Relaxed point defects in Ni3WMo2Pd3 (Pmmn)

Each is one defect in a periodic cell, named by the atoms that it adds and removes. Nearby atoms may have rearranged, and its site needn't be the most stable one. Unless it was free, the lattice is the bulk crystal's, which may come from another functional.

One Ni vacancy (Mo16Ni23Pd24W8), relaxed in r2SCAN:
71
Lattice="0 7.5664 7.9613 -8.0708 -7.5664 0 -16.1416 -15.1329 15.9226" pbc="T T T"
Ni -3.347 -2.835 0.59
W -2.014 -0.945 1.851
Pd -8.748 -6.621 3.224
Pd -6.046 -2.852 3.23
Pd -3.359 -2.842 3.223
Pd -10.094 -8.504 4.733
Pd -7.4 -4.737 4.728
Pd -4.71 -0.94 4.742
Mo -11.42 -10.405 6.111
Mo -8.788 -6.621 6.121
W -6.061 -2.848 6.102
Mo -0.683 4.735 6.11
Mo -3.348 0.946 6.284
Ni -10.097 -8.523 7.388
Ni -10.097 -4.718 7.388
Ni -7.388 -4.734 7.364
Ni -4.73 -0.961 7.372
Ni -7.383 -0.946 7.359
Ni -8.786 -6.621 8.542
Ni -6.06 -2.848 8.541
Ni -6.055 0.946 8.526
Ni -11.418 -10.407 8.551
Ni -8.753 -2.827 8.552
Mo -15.45 -12.296 9.802
Mo -12.785 -8.505 9.774
W -10.079 -8.512 9.794
W -10.079 -4.73 9.794
Mo -7.381 -0.943 9.798
Mo -4.714 2.83 9.774
Pd -11.426 -6.621 11.118
Pd -16.821 -14.187 11.173
Pd -14.117 -10.389 11.191
Pd -11.43 -10.399 11.184
Pd -8.752 -2.842 11.183
Pd -6.046 0.946 11.179
Pd -18.161 -16.07 12.677
Pd -15.462 -12.295 12.686
Pd -12.78 -8.5 12.688
Pd -12.78 -4.741 12.688
Pd -10.09 -4.738 12.677
Pd -7.4 -0.937 12.689
Mo -19.491 -17.969 14.073
Mo -16.826 -14.187 14.077
W -14.132 -10.393 14.064
W -14.127 -6.621 14.073
Mo -11.416 -6.621 14.084
Mo -8.754 -2.843 14.072
Ni -18.161 -16.077 15.336
Ni -18.161 -12.297 15.336
Ni -15.454 -12.295 15.321
Ni -15.459 -8.507 15.325
Ni -12.793 -8.51 15.326
Ni -12.793 -4.732 15.326
Ni -19.49 -14.187 16.528
Ni -16.834 -14.187 16.512
Ni -16.824 -10.415 16.513
Ni -14.13 -10.393 16.502
Ni -14.12 -6.621 16.506
Mo -23.523 -19.865 17.759
Mo -20.872 -16.08 17.767
W -18.155 -12.296 17.774
Mo -15.45 -8.512 17.763
Mo -12.801 -4.728 17.767
Pd -16.823 -10.399 19.145
Pd -19.501 -14.187 19.173
Pd -14.123 -6.621 19.16
Pd -15.462 -8.513 20.647
Pd -20.852 -12.301 20.664
Pd -18.165 -12.303 20.655
W -22.175 -14.187 22.029
Ni -20.871 -12.281 23.294
